Relaxed structures from a DFT study of these cases:
- an O vacancy with added NH near the interface of amorphous SiO2 on amorphous InGaZnO4
- an O vacancy near the interface of amorphous SiO2 on amorphous InGaZnO4

They can include metastable forms and reference structures, such as a clean host or a free molecule. Learned potentials proposed many of the starting structures, and made any amorphous part.

A periodic cell (Ga20HIn20NO149Si35Zn20, charge +4), relaxed in r2SCAN:
246
Lattice="11 0 0 0 11 0 0 0 26.3236" pbc="T T T"
Si 9.365 10.074 0.13
O 4.739 10.207 0.124
O 7.674 9.905 0.246
O 6.748 1.819 0.423
Zn 8.858 2.095 0.509
Zn 0.466 5.744 0.484
O 1.581 7.416 0.524
O 9.821 0.519 0.569
O 4.677 3.668 0.589
Ga 6.294 0.08 0.741
O 2.155 2.419 0.723
O 2.082 10.319 0.836
In 5.403 5.729 0.858
O 9.558 5.989 0.936
O 6.535 7.469 1.159
O 10.059 8.998 1.17
In 8.565 7.575 1.661
Ga 0.95 8.712 1.824
Zn 3.023 3.79 1.907
O 9.089 3.189 2.105
O 1.085 4.649 2.099
In 1.903 0.94 2.183
O 6.044 10.71 2.52
O 4.287 5.348 2.638
Zn 4.627 9.323 2.649
Ga 10.732 3.526 2.783
O 2.818 8.41 2.834
O 0.104 7.486 3.095
O 5.987 2.712 3.164
O 0.753 10.183 3.183
Zn 7.847 2.367 3.252
O 0.515 1.978 3.38
O 3.505 10.901 3.359
O 3.175 2.526 3.476
O 8.143 8.457 3.511
Ga 5.492 4.382 3.708
O 6.981 5.478 3.748
Zn 0.858 5.838 3.678
Zn 3.732 6.919 3.693
Zn 7.452 10.216 3.807
O 8.543 0.797 4.132
In 5.051 1.105 4.063
Ga 2.289 9.755 4.134
O 10.407 4.501 4.409
O 5.151 8.159 4.39
Zn 6.852 7.282 4.544
In 10.626 0.521 4.607
In 9.901 8.13 4.652
O 2.409 6.048 4.884
Ga 2.511 2.122 5.141
In 8.401 4.805 5.151
O 6.269 10.803 5.335
O 4.769 4.523 5.42
O 1.696 0.487 5.474
O 7.263 3.081 5.576
O 8.492 6.841 5.722
O 2.578 8.956 5.739
O 9.994 9.865 5.739
O 4.192 1.758 5.962
O 0.079 7.112 6.116
Zn 5.199 9.222 6.096
O 10.076 1.825 6.214
Zn 10.835 3.614 6.181
Ga 1.866 7.354 6.204
In 7.928 1.125 6.253
O 1.854 3.476 6.339
Ga 3.177 4.9 6.277
Ga 5.685 3.455 6.663
O 9.341 4.66 7.131
Ga 9.743 6.53 7.319
In 2.15 10.454 7.283
O 2.821 6.328 7.416
O 6.214 8.018 7.386
O 6.143 1.862 7.619
Zn 10.423 9.462 7.571
Ga 4.574 0.931 7.705
O 6.574 4.803 7.727
O 4.279 10.103 7.669
O 4.004 3.892 7.875
O 7.777 10.787 7.943
Zn 10.438 1.613 8.182
O 9.184 8.109 8.205
O 1.364 8.682 8.232
Ga 7.562 8.989 8.171
O 0.364 10.985 8.349
O 8.636 2.202 8.444
Ga 2.36 3.074 8.369
O 2.826 1.274 8.45
Ga 8.007 3.929 8.522
Zn 6.155 6.49 8.485
O 0.02 5.961 8.649
O 0.57 3.172 8.873
In 1.729 6.846 9.127
Ga 7.163 1.189 9.211
O 4.08 7.741 9.465
Zn 4.995 3.684 9.668
Ga 10.614 4.524 9.722
O 5.119 0.728 9.764
O 8.817 4.976 9.849
O 6.753 3.127 9.88
Zn 0.932 9.825 9.937
O 6.971 8.969 9.955
In 5.019 9.691 10.057
O 3.171 3.322 10.264
N 3.659 6.876 10.266
O 6.221 6.198 10.546
In 3.182 1.237 10.739
O 7.743 0.599 10.893
O 1.2 7.971 10.925
O 2.872 10.123 10.862
O 10.418 10.453 10.911
Ga 7.951 5.883 11.245
In 8.513 9.625 11.245
O 9.741 2.66 11.34
O 0.412 5.031 11.333
H 2.072 8.123 11.315
Zn 1.873 3.798 11.622
In 7.672 2.549 11.719
Ga 10.58 1.079 11.799
Ga 4.985 6.785 11.835
O 8.972 7.347 11.755
O 1.336 1.796 11.86
O 4.921 8.66 12.1
O 5.679 2.512 12.357
In 0.309 6.898 12.538
O 7.778 4.568 12.556
Zn 10.084 4.054 12.669
O 3.591 0.971 12.948
In 3.032 9.854 13.005
O 4.613 5.476 13.052
O 2.33 6.741 13.168
O 7.782 9.504 13.245
O 9.888 0.234 13.371
Si 5.075 1.487 13.491
O 2.425 4.05 13.453
O 5.947 0.119 13.589
O 10.613 8.585 13.593
Zn 8.704 7.842 13.699
Ga 5.928 9.195 13.675
Si 3.122 5.483 13.847
O 10.193 5.662 13.761
O 1.336 10.635 13.861
In 6.16 4.001 14.026
Zn 7.894 0.296 14.117
In 1.784 2.024 14.063
O 8.112 2.241 14.129
O 10.751 2.801 14.05
Si 10.82 10.101 14.124
O 6.49 7.475 14.163
O 4.174 9.246 14.621
O 4.995 2.425 14.768
Si 9.448 2.655 15.023
Si 9.741 5.571 15.323
O 3.413 5.618 15.423
O 8.588 6.759 15.43
O 9.101 4.128 15.616
O 6.428 5.198 15.584
Si 6.901 6.698 15.551
O 10.31 10.105 15.663
O 2.054 2.155 16.015
O 9.794 1.628 16.209
O 0.018 5.86 16.213
Si 4.074 9.789 16.2
O 5.448 10.617 16.307
O 2.765 10.678 16.416
O 7.913 10.912 16.403
Si 9.529 0.098 16.677
O 6.472 7.537 16.841
O 4.418 3.772 17.034
Si 3.576 5.128 16.983
Si 2.455 1.117 17.166
O 4.111 8.589 17.243
Si 6.545 0.254 17.295
O 6.32 1.844 17.409
O 2.083 4.959 17.589
Si 0.596 5.578 17.701
O 4.428 6.162 17.896
Si 5.201 7.564 17.871
O 3.79 1.484 18.019
Si 4.973 2.593 17.967
O 1.253 0.964 18.22
O 9.922 10.807 18.188
O 0.639 7.044 18.365
O 10.582 4.595 18.489
O 6.549 10.556 18.742
Si 10.914 0.759 19.084
O 10.048 2.112 19.269
O 5.818 8.083 19.275
O 5.384 3.17 19.419
O 2.674 8.086 19.704
Si 10.331 3.619 19.762
Si 1.21 7.403 19.822
Si 5.941 9.595 19.907
O 4.418 9.963 20.328
O 3.129 4.029 20.392
O 0.279 0.081 20.484
O 0.227 8.445 20.561
O 0.663 3.515 20.652
Si 4.705 3.9 20.679
O 9.116 4.175 20.701
O 1.344 6.035 20.659
O 5.238 5.42 20.891
Si 3.39 8.872 20.934
Si 1.787 4.553 21.1
O 6.801 9.716 21.257
Si 0.658 9.789 21.369
O 2.239 9.683 21.728
O 4.109 7.73 21.854
O 4.955 3.045 22.028
Si 5.028 6.428 22.136
Si 8.833 3.976 22.28
O 7.532 3.072 22.534
O 6.508 6.939 22.504
O 1.958 4.595 22.7
O 6.096 0.83 22.76
O 10.868 9.867 22.755
Si 6.785 10.368 22.764
O 8.939 8.05 22.897
Si 6.111 2.42 22.961
O 10.175 3.38 22.958
O 8.588 5.402 23.105
O 8.353 10.618 23.125
Si 7.898 6.89 23.276
O 4.378 5.554 23.375
Si 9.472 9.502 23.427
Si 2.937 4.984 23.903
O 6.085 9.421 23.857
O 5.78 2.787 24.517
Si 10.595 3.351 24.521
O 2.316 6.254 24.728
O 0.758 2.265 24.79
O 2.994 3.629 24.821
O 7.618 6.933 24.894
O 9.747 9.468 25.015
O 10.913 4.835 25.145
O 2.833 9.012 25.07
O 2.998 0.833 25.16
O 9.146 3.079 25.256
Si 2.258 2.29 25.416
In 8.724 5.18 25.564
In 6.136 8.414 25.591
Si 2.75 7.492 25.675
Si 3.146 10.383 25.907
Si 5.968 3.13 26.076
O 4.308 7.191 26.122
O 6.898 4.477 26.291

A periodic cell (Ga20HIn20NO149Si35Zn20, charge +1, net moment 1 μB), relaxed in r2SCAN:
246
Lattice="11 0 0 0 11 0 0 0 26.3236" pbc="T T T"
Si 9.311 10.092 0.101
O 4.743 10.299 0.054
O 7.62 9.988 0.189
O 9.784 0.561 0.412
O 6.719 1.898 0.411
Zn 0.46 5.796 0.529
O 1.543 7.494 0.513
Zn 8.834 2.141 0.553
O 4.64 3.758 0.571
Ga 6.263 0.165 0.735
O 2.149 2.519 0.716
O 2.097 10.437 0.822
In 5.396 5.807 0.915
O 9.559 6.034 0.961
O 6.632 7.478 1.135
O 9.996 9.06 1.179
In 8.627 7.57 1.86
Ga 0.897 8.743 1.887
Zn 2.987 3.884 1.958
O 9.024 3.26 2.108
In 1.898 1.026 2.187
O 1.056 4.75 2.153
O 6.019 10.793 2.498
O 4.254 5.425 2.654
Zn 4.592 9.392 2.697
Ga 10.665 3.633 2.793
O 2.686 8.48 2.835
O 5.94 2.846 3.131
O 10.931 7.519 3.085
O 0.703 10.257 3.166
O 0.435 2.045 3.291
O 3.13 2.535 3.44
Zn 7.806 2.512 3.36
O 3.495 10.946 3.359
O 8.104 8.533 3.627
Zn 3.642 7 3.713
Ga 5.495 4.51 3.758
O 6.957 5.634 3.843
Zn 0.777 5.93 3.812
Zn 7.415 10.303 3.812
In 5.023 1.217 4.043
O 8.51 0.88 4.135
Ga 2.232 9.859 4.152
O 5.09 8.241 4.284
O 10.298 4.594 4.398
In 10.594 0.623 4.584
Zn 6.798 7.412 4.78
In 9.89 8.215 4.766
O 2.358 6.192 4.924
Ga 2.496 2.199 5.152
In 8.327 4.906 5.293
O 6.21 10.895 5.298
O 1.676 0.552 5.438
O 4.724 4.609 5.426
O 7.215 3.135 5.531
O 2.591 9.053 5.731
O 8.522 6.928 5.822
O 10.041 9.978 5.756
O 4.178 1.84 5.968
Zn 5.056 9.349 5.983
O 1.76 3.593 6.121
O 0.114 7.114 6.117
O 10.083 1.904 6.205
Zn 10.813 3.707 6.155
Ga 3.073 4.949 6.25
In 7.912 1.211 6.271
Ga 1.867 7.514 6.394
Ga 5.568 3.474 6.709
O 6.163 7.98 7
O 9.381 4.736 7.208
In 2.055 10.528 7.299
O 2.923 6.399 7.432
Ga 9.812 6.632 7.395
O 6.149 1.848 7.588
O 6.552 4.848 7.65
O 4.227 10.135 7.619
Zn 9.94 9.918 7.687
Ga 4.563 0.95 7.75
O 3.919 3.981 7.774
O 7.882 10.683 7.866
Zn 5.461 6.409 8.01
Ga 7.425 8.842 8.029
Zn 10.499 1.759 8.181
O 9.155 8.192 8.227
O 1.528 8.664 8.212
O 0.323 0.04 8.401
O 8.61 2.201 8.361
O 2.844 1.311 8.504
Ga 7.944 3.952 8.542
Ga 2.543 3.14 8.622
O 0.087 6.109 8.732
O 0.696 3.254 8.873
Ga 7.125 1.162 9.201
In 1.869 6.896 9.258
O 4.505 7.441 9.388
O 5.195 0.612 9.703
Ga 10.687 4.595 9.671
O 6.875 8.872 9.805
In 4.86 9.516 9.833
O 6.82 3.05 9.898
O 8.873 4.887 9.882
Zn 0.971 9.665 9.956
O 3.353 3.28 10.423
N 3.684 6.753 10.4
Zn 5.236 3.818 10.619
O 7.806 0.534 10.834
In 3.284 1.117 10.828
O 2.966 10.052 10.809
O 6.205 5.661 10.867
H 3.213 7.534 10.869
O 10.398 10.313 10.858
In 8.463 9.496 11.032
O 1.336 8.043 11.107
O 9.84 2.538 11.342
O 0.47 4.973 11.325
Ga 8.002 5.724 11.304
Ga 10.644 0.927 11.724
In 7.805 2.452 11.706
Zn 1.921 3.734 11.663
O 8.948 7.245 11.745
O 1.367 1.708 11.83
Ga 5.005 6.612 11.848
O 4.913 8.464 12.114
O 5.754 2.577 12.324
In 0.249 6.897 12.407
Zn 10.223 3.949 12.659
O 7.978 4.422 12.655
In 2.747 9.007 12.793
O 3.621 1.144 12.974
O 7.72 9.465 13.032
O 4.63 5.424 13.21
O 2.352 6.791 13.302
O 9.983 0.152 13.357
O 5.971 0.148 13.513
Si 5.115 1.53 13.476
O 2.383 4.071 13.514
Ga 5.852 9.219 13.582
O 10.316 5.589 13.733
Zn 8.628 7.851 13.655
O 10.532 8.469 13.667
O 1.419 10.349 13.768
Zn 7.96 0.218 13.854
Si 3.121 5.47 13.933
In 1.855 1.879 14.001
O 8.181 2.126 14.116
O 10.831 2.709 14.083
In 6.347 3.995 14.084
Si 10.872 9.988 14.111
O 6.584 7.626 14.354
O 4.116 9.249 14.512
O 5.185 2.437 14.78
Si 9.502 2.574 15.005
Si 9.809 5.503 15.261
O 8.673 6.692 15.429
O 9.122 4.067 15.547
O 3.362 5.614 15.522
O 6.444 5.243 15.624
Si 7.002 6.717 15.64
O 10.375 10.091 15.666
O 2.102 2.01 15.971
Si 4.081 9.71 16.092
O 9.786 1.593 16.249
O 0.073 5.73 16.201
O 5.428 10.596 16.237
O 7.926 10.824 16.433
O 2.765 10.532 16.498
Si 9.534 0.047 16.66
Si 3.584 5.1 17.046
O 6.643 7.434 17.03
O 4.406 3.73 17.062
O 4.227 8.478 17.106
Si 6.533 0.201 17.237
Si 2.476 1.008 17.153
O 6.325 1.795 17.402
O 2.103 4.934 17.702
Si 0.6 5.525 17.705
Si 5.259 7.509 17.887
O 3.803 1.413 18.011
Si 4.973 2.53 17.958
O 4.466 6.114 17.96
O 1.277 0.927 18.229
O 9.94 10.761 18.182
O 0.584 7.019 18.329
O 10.578 4.56 18.509
O 6.487 10.517 18.7
Si 10.927 0.714 19.065
O 10.076 2.072 19.282
O 5.747 8.078 19.328
O 5.366 3.1 19.425
O 2.62 8.126 19.632
Si 10.331 3.581 19.774
Si 1.178 7.398 19.769
Si 5.887 9.608 19.897
O 4.365 9.983 20.323
O 3.116 3.982 20.421
O 0.274 0.042 20.479
O 0.19 8.409 20.549
O 1.37 6.03 20.593
O 0.65 3.52 20.691
Si 4.697 3.854 20.676
O 9.095 4.117 20.692
O 5.232 5.376 20.864
Si 3.352 8.858 20.887
Si 1.784 4.564 21.1
O 6.753 9.778 21.238
Si 0.626 9.748 21.366
O 2.204 9.629 21.726
O 4.069 7.693 21.772
O 4.953 3.018 22.031
Si 5.018 6.42 22.083
Si 8.816 3.968 22.281
O 6.495 6.955 22.409
O 7.529 3.042 22.539
O 1.943 4.695 22.694
O 6.073 0.83 22.847
O 8.91 8.045 22.837
O 10.844 9.837 22.753
Si 6.763 10.368 22.771
Si 6.101 2.427 22.997
O 10.16 3.413 22.982
O 8.549 5.412 23.032
O 8.341 10.614 23.097
Si 7.862 6.89 23.223
O 4.382 5.579 23.345
Si 9.438 9.479 23.417
O 6.094 9.366 23.824
Si 2.932 5.061 23.902
O 5.762 2.865 24.522
Si 10.572 3.43 24.553
O 2.352 6.347 24.721
O 0.744 2.348 24.799
O 2.98 3.7 24.795
O 7.58 6.934 24.83
O 9.678 9.406 25.003
O 2.987 0.923 25.128
O 10.905 4.922 25.143
O 2.817 9.092 25.072
O 9.131 3.163 25.293
Si 2.246 2.372 25.422
In 8.7 5.256 25.613
In 6.178 8.463 25.63
Si 2.744 7.58 25.702
Si 3.142 10.476 25.897
Si 5.94 3.213 26.091
O 4.297 7.289 26.179
O 6.87 4.553 26.298

A periodic cell (Ga20HIn20NO149Si35Zn20, charge +2), relaxed in r2SCAN:
246
Lattice="11 0 0 0 11 0 0 0 26.3236" pbc="T T T"
Si 9.323 10.095 0.096
O 4.736 10.286 0.108
O 7.63 9.974 0.186
O 6.727 1.892 0.414
O 9.776 0.559 0.463
Zn 0.465 5.798 0.505
O 1.565 7.484 0.521
Zn 8.839 2.15 0.56
O 4.654 3.752 0.572
Ga 6.282 0.157 0.734
O 2.169 2.504 0.721
O 2.081 10.409 0.833
In 5.416 5.801 0.883
O 9.562 6.041 0.957
O 6.622 7.492 1.147
O 10.015 9.055 1.168
In 8.62 7.583 1.842
Zn 3.043 3.866 1.944
Ga 0.931 8.768 1.856
O 9.069 3.258 2.125
O 1.089 4.738 2.126
In 1.926 1.022 2.19
O 6.071 10.806 2.513
O 4.333 5.419 2.66
Zn 4.647 9.399 2.688
Ga 10.711 3.628 2.8
O 2.749 8.48 2.832
O 10.996 7.54 3.085
O 6.007 2.857 3.166
O 0.739 10.258 3.177
O 0.484 2.05 3.319
O 3.171 2.537 3.444
Zn 7.868 2.542 3.401
O 3.536 10.95 3.358
O 8.146 8.548 3.63
Zn 0.827 5.928 3.736
Zn 3.718 7 3.674
Ga 5.582 4.532 3.771
Zn 7.477 10.326 3.817
O 7.037 5.659 3.898
In 5.066 1.223 4.043
Ga 2.279 9.85 4.14
O 8.563 0.91 4.181
O 5.141 8.251 4.303
O 10.366 4.595 4.418
In 10.649 0.631 4.607
In 9.942 8.232 4.749
Zn 6.857 7.432 4.836
O 2.418 6.131 4.859
Ga 2.55 2.19 5.158
O 6.277 10.914 5.304
O 1.714 0.551 5.447
O 4.807 4.598 5.438
In 8.417 4.957 5.358
O 7.314 3.182 5.573
O 2.576 9.047 5.732
O 10.055 9.993 5.756
O 8.605 6.973 5.856
O 4.223 1.824 5.959
Zn 5.128 9.359 5.985
O 0.176 7.178 6.122
O 10.166 1.919 6.249
O 1.845 3.579 6.178
Zn 10.895 3.733 6.179
Ga 1.951 7.427 6.238
In 7.953 1.24 6.297
Ga 3.172 4.935 6.255
Ga 5.664 3.531 6.754
O 6.25 7.976 6.991
O 9.521 4.8 7.261
In 2.097 10.525 7.297
O 3.015 6.443 7.35
Ga 9.963 6.699 7.467
O 6.187 1.882 7.597
O 4.272 10.143 7.572
Ga 4.604 0.956 7.743
O 6.637 4.9 7.695
Zn 9.945 9.968 7.676
O 3.982 3.996 7.798
O 7.928 10.707 7.874
Ga 7.476 8.864 8.034
Zn 10.539 1.805 8.231
Zn 5.577 6.484 8.207
O 8.655 2.227 8.349
O 9.217 8.236 8.266
O 0.335 0.063 8.414
O 2.854 1.3 8.432
O 1.608 8.776 8.361
Ga 2.558 3.124 8.55
Ga 8.015 3.979 8.595
O 0.315 6.25 8.758
O 0.726 3.317 8.863
Ga 7.143 1.189 9.23
In 2.253 7.03 9.268
O 4.445 7.473 9.456
Ga 10.778 4.749 9.621
O 5.219 0.594 9.672
O 6.866 8.87 9.781
In 4.813 9.505 9.824
O 6.907 3.042 9.924
O 8.936 4.965 9.885
Zn 0.895 9.652 9.953
O 3.391 3.16 10.353
Zn 5.258 3.751 10.541
O 6.119 5.651 10.67
O 7.829 0.533 10.842
O 2.912 10.089 10.767
O 10.362 10.303 10.845
In 3.199 1.112 10.858
N 3.014 5.888 10.895
O 1.318 8.078 11.133
In 8.421 9.47 11.051
Ga 7.9 5.72 11.273
O 9.79 2.499 11.386
O 0.413 4.958 11.36
Ga 4.737 6.637 11.383
Zn 2.198 4.132 11.515
H 2.485 6.361 11.634
O 8.859 7.247 11.72
Ga 10.623 0.899 11.797
O 1.317 1.685 11.834
In 7.774 2.442 11.841
O 4.79 8.435 12.025
O 5.676 2.531 12.238
In 0.117 6.916 12.392
Zn 10.37 3.885 12.623
O 7.751 4.472 12.632
In 2.703 8.974 12.744
O 3.577 1.132 12.977
O 7.617 9.441 12.989
O 4.574 5.608 13.141
O 9.912 0.077 13.357
Si 5.081 1.53 13.447
O 2.199 6.85 13.408
O 5.912 0.134 13.513
O 2.389 4.149 13.453
Ga 5.761 9.153 13.528
O 10.212 5.532 13.683
Zn 8.508 7.825 13.666
O 10.399 8.424 13.67
O 1.352 10.239 13.714
Zn 7.877 0.14 13.949
In 1.873 2.018 13.944
Si 3.102 5.567 13.932
In 6.063 4.198 13.965
O 8.177 2.055 14.05
O 10.806 2.681 14.077
Si 10.822 9.927 14.112
O 6.569 7.656 14.405
O 4.073 9.214 14.475
O 5.141 2.506 14.703
Si 9.45 2.54 14.976
Si 9.749 5.455 15.236
O 8.633 6.653 15.44
O 9.07 4.021 15.524
O 3.375 5.616 15.514
O 6.383 5.245 15.627
Si 6.968 6.705 15.673
O 10.351 10.049 15.671
O 2.094 2.015 15.919
Si 4.046 9.686 16.056
O 9.746 1.558 16.213
O 0.034 5.68 16.155
O 5.39 10.578 16.203
O 2.733 10.52 16.448
O 7.886 10.8 16.378
Si 9.5 0.018 16.643
O 4.383 3.719 17.049
Si 3.563 5.09 17.043
Si 2.443 0.997 17.1
O 6.624 7.412 17.07
O 4.205 8.459 17.076
Si 6.493 0.175 17.208
O 6.285 1.768 17.373
O 2.07 4.907 17.66
Si 0.568 5.504 17.665
Si 4.939 2.509 17.94
Si 5.222 7.498 17.893
O 3.759 1.4 17.976
O 4.423 6.105 17.972
O 1.217 0.919 18.146
O 9.878 10.759 18.174
O 0.574 6.999 18.287
O 10.551 4.553 18.492
O 6.46 10.491 18.671
Si 10.896 0.709 19.03
O 10.056 2.07 19.271
O 5.696 8.072 19.335
O 5.333 3.07 19.412
O 2.603 8.113 19.607
Si 1.158 7.386 19.732
Si 10.316 3.577 19.762
Si 5.855 9.606 19.887
O 4.334 9.985 20.317
O 0.285 0.035 20.431
O 3.105 3.994 20.416
O 0.164 8.402 20.501
O 1.344 6.029 20.577
O 0.637 3.517 20.676
Si 4.686 3.845 20.661
O 9.088 4.116 20.695
O 5.239 5.362 20.852
Si 3.33 8.842 20.867
Si 1.766 4.566 21.087
O 6.724 9.781 21.229
Si 0.606 9.736 21.323
O 2.176 9.597 21.711
O 4.055 7.679 21.752
O 4.944 3.017 22.024
Si 5.009 6.409 22.063
Si 8.81 3.959 22.28
O 6.483 6.948 22.412
O 7.524 3.033 22.541
O 1.924 4.69 22.686
O 10.812 9.844 22.704
O 6.051 0.828 22.849
Si 6.735 10.365 22.762
O 8.899 8.038 22.854
Si 6.09 2.424 22.987
O 10.154 3.403 22.985
O 8.541 5.4 23.052
O 8.31 10.604 23.101
Si 7.85 6.881 23.223
O 4.371 5.57 23.329
Si 9.426 9.484 23.402
O 6.058 9.37 23.824
Si 2.925 5.046 23.886
O 5.761 2.864 24.52
Si 10.574 3.418 24.55
O 2.351 6.324 24.73
O 0.742 2.336 24.815
O 2.978 3.685 24.788
O 7.565 6.928 24.835
O 9.701 9.443 24.99
O 2.987 0.903 25.148
O 10.903 4.914 25.14
O 2.829 9.079 25.08
O 9.136 3.156 25.302
Si 2.251 2.36 25.421
In 8.71 5.257 25.595
In 6.178 8.458 25.616
Si 2.755 7.561 25.695
Si 3.143 10.457 25.91
Si 5.951 3.203 26.083
O 4.311 7.273 26.166
O 6.889 4.539 26.305

A periodic cell (Ga20HIn20NO149Si35Zn20, charge +2), relaxed in r2SCAN:
246
Lattice="11 0 0 0 11 0 0 0 26.3236" pbc="T T T"
O 6.859 4.533 0.034
Si 9.363 10.083 0.088
O 7.703 10.083 0.201
O 4.675 10.286 0.16
Zn 8.757 2.074 0.335
O 6.714 1.879 0.387
Zn 0.536 5.765 0.441
O 9.943 0.564 0.466
O 1.633 7.434 0.536
O 1.983 2.427 0.623
O 4.608 3.711 0.61
Ga 6.228 0.141 0.739
O 1.942 10.332 0.692
O 9.646 5.992 0.96
In 5.458 5.795 1.063
O 6.751 7.449 1.107
O 10.067 9.049 1.119
In 0.83 0.885 1.51
O 9.073 3.28 1.811
In 8.743 7.557 1.83
Zn 2.897 3.714 1.897
Ga 0.96 8.703 1.863
O 1.055 4.754 2.111
O 6.061 10.832 2.51
O 4.155 5.526 2.643
Ga 10.6 3.721 2.692
Zn 4.541 9.549 2.712
O 2.664 8.635 2.819
Zn 7.8 2.596 3.008
O 0.561 10.35 3.018
O 0.402 2.12 3.137
O 10.91 7.528 3.052
O 5.99 2.905 3.183
O 3.546 0.074 3.461
O 8.111 8.581 3.514
O 3.41 3.006 3.626
O 6.766 5.563 3.744
Zn 3.557 7.105 3.676
Ga 5.182 4.447 3.81
Zn 0.746 5.919 3.762
Zn 7.543 10.403 3.765
O 8.487 1.103 3.987
Ga 2.127 10.132 4.038
In 5.049 1.305 4.077
O 5.054 8.309 4.247
O 10.133 4.597 4.309
In 10.523 0.769 4.532
Zn 6.759 7.411 4.498
In 9.852 8.195 4.745
O 2.276 6.269 4.885
Ga 2.481 2.321 5.053
In 8.155 4.937 5.224
O 6.329 0.016 5.264
O 1.564 0.736 5.332
O 1.796 9.154 5.526
O 9.703 10.082 5.492
O 4.679 4.79 5.564
O 8.373 6.958 5.71
O 7.027 3.264 5.795
Zn 5.214 9.452 5.87
O 4.121 1.955 5.99
O 1.608 3.694 5.971
Zn 10.677 3.773 6.117
O -0.001 7.012 6.087
In 7.787 1.341 6.243
O 9.938 1.966 6.193
Ga 2.942 4.984 6.216
Ga 1.744 7.551 6.349
Ga 5.355 3.463 6.799
O 6.116 8.114 7.04
O 3.95 10.172 7.116
O 9.206 4.802 7.204
In 1.857 10.535 7.16
O 3.034 6.535 7.296
Ga 9.793 6.615 7.434
Zn 9.591 10.077 7.373
Ga 4.395 0.814 7.722
O 5.939 1.779 7.685
Zn 5.19 6.566 7.709
O 3.648 3.964 7.804
O 7.729 10.673 7.87
O 6.191 4.852 7.966
O 1.491 8.588 8.141
Ga 7.368 8.817 8.141
Zn 10.331 1.775 8.188
O 9.175 8.239 8.189
O 0.069 10.98 8.182
O 8.441 2.217 8.356
O 2.688 1.16 8.512
Ga 7.808 3.995 8.568
Ga 2.406 2.987 8.705
O 0.2 6.1 8.697
O 0.562 3.201 8.827
Ga 6.95 1.14 9.181
In 2.114 6.838 9.239
O 4.473 7.346 9.417
Zn 0.226 9.324 9.43
O 5.002 0.284 9.666
Ga 10.705 4.624 9.664
Zn 5.088 4.424 9.833
O 6.603 3.098 9.886
O 8.881 4.83 9.9
O 6.923 8.79 9.93
N 3.871 6.18 10.261
In 4.903 9.262 10.284
O 3.29 3.108 10.391
O 7.643 0.538 10.797
O 1.175 8.009 10.831
O 10.338 10.283 10.804
In 3.268 0.961 10.889
O 6.388 5.839 10.939
H 1.853 8.74 10.999
In 8.419 9.573 11.129
O 3.007 9.822 11.197
O 0.511 4.919 11.322
O 9.815 2.421 11.36
Ga 8.113 5.727 11.396
In 7.745 2.532 11.544
Ga 10.691 0.863 11.75
Zn 2.021 3.719 11.688
O 9.14 7.204 11.798
O 1.405 1.611 11.864
Ga 4.962 6.472 11.851
O 5.003 8.33 12.279
In 0.336 6.832 12.41
O 5.943 2.447 12.558
Zn 10.217 3.861 12.67
O 8.127 4.344 12.679
O 3.699 1.082 13.02
O 7.849 9.435 13.132
In 2.945 8.993 13.191
O 4.652 5.426 13.304
O 2.382 6.842 13.337
O 10.062 0.069 13.361
O 2.379 4.108 13.545
Si 5.193 1.41 13.595
O 6.02 10.998 13.618
Zn 8.785 7.795 13.711
O 10.698 8.418 13.674
Ga 6.012 9.089 13.722
O 10.432 5.516 13.753
Zn 8.013 0.235 13.93
O 1.508 10.336 13.93
In 1.934 1.858 14.03
Si 3.164 5.479 13.988
O 10.905 2.628 14.079
In 6.558 3.73 14.243
Si 10.951 9.938 14.165
O 8.262 2.09 14.345
O 6.788 7.539 14.421
O 4.319 9.123 14.745
O 5.222 2.263 14.939
Si 9.655 2.519 15.11
Si 9.986 5.452 15.298
O 8.838 6.619 15.504
O 6.607 5.133 15.642
O 3.383 5.651 15.583
O 9.335 4.019 15.66
Si 7.168 6.604 15.7
O 10.377 9.986 15.689
O 2.197 1.987 15.994
O 0.282 5.732 16.179
O 10.021 1.513 16.309
Si 4.246 9.704 16.289
O 5.566 10.614 16.375
O 2.897 10.515 16.579
O 8.044 10.855 16.561
Si 9.66 10.99 16.732
O 4.495 3.743 17.062
Si 3.672 5.114 17.094
O 6.769 7.332 17.076
Si 2.593 1.013 17.19
O 4.396 8.509 17.331
Si 6.665 0.234 17.369
O 6.452 1.829 17.514
Si 0.708 5.532 17.716
O 2.213 4.954 17.795
O 3.916 1.431 18.04
Si 5.067 2.563 17.988
O 4.585 6.093 18.018
Si 5.431 7.458 17.99
O 10.117 10.69 18.235
O 1.407 0.944 18.275
O 0.624 7.019 18.348
O 10.654 4.551 18.453
O 6.612 10.528 18.822
Si 0.05 0.722 19.089
O 10.153 2.059 19.239
O 5.96 8.027 19.419
O 5.405 3.163 19.454
Si 10.396 3.574 19.717
O 2.66 8.077 19.667
Si 1.186 7.418 19.795
Si 5.989 9.572 19.968
O 4.439 9.91 20.311
O 0.394 0.124 20.535
O 3.181 4.159 20.452
O 0.225 8.491 20.523
O 0.717 3.531 20.639
O 9.123 4.097 20.591
Si 4.747 3.913 20.705
O 1.293 6.075 20.678
O 5.394 5.386 20.941
Si 3.405 8.823 20.901
Si 1.793 4.611 21.114
Si 0.706 9.791 21.372
O 6.782 9.758 21.35
O 2.276 9.621 21.742
O 4.104 7.665 21.806
O 4.93 3.021 22.042
Si 5.075 6.419 22.142
Si 8.823 3.995 22.174
O 7.517 3.106 22.484
O 6.496 7.027 22.572
O 1.932 4.67 22.719
O 8.944 8.101 22.84
O 10.906 9.876 22.752
Si 6.809 10.416 22.843
O 6.111 0.871 22.881
O 10.171 3.424 22.865
O 8.606 5.456 22.885
Si 6.112 2.471 22.989
O 8.395 10.68 23.122
Si 7.948 6.898 23.223
O 4.398 5.541 23.358
Si 9.491 9.532 23.391
Si 2.958 5.003 23.903
O 6.154 9.473 23.964
Si 10.568 3.402 24.429
O 5.788 2.916 24.521
O 0.722 2.287 24.67
O 3.002 3.614 24.764
O 2.394 6.25 24.791
O 7.742 6.895 24.846
O 9.752 9.488 24.98
O 2.956 0.848 25.091
O 9.102 3.108 25.129
O 10.893 4.852 25.111
O 2.901 9.005 25.057
Si 2.217 2.306 25.329
In 6.257 8.365 25.624
In 8.718 5.175 25.673
Si 2.834 7.508 25.721
Si 3.12 10.412 25.879
Si 5.904 3.216 26.101
O 4.393 7.225 26.181
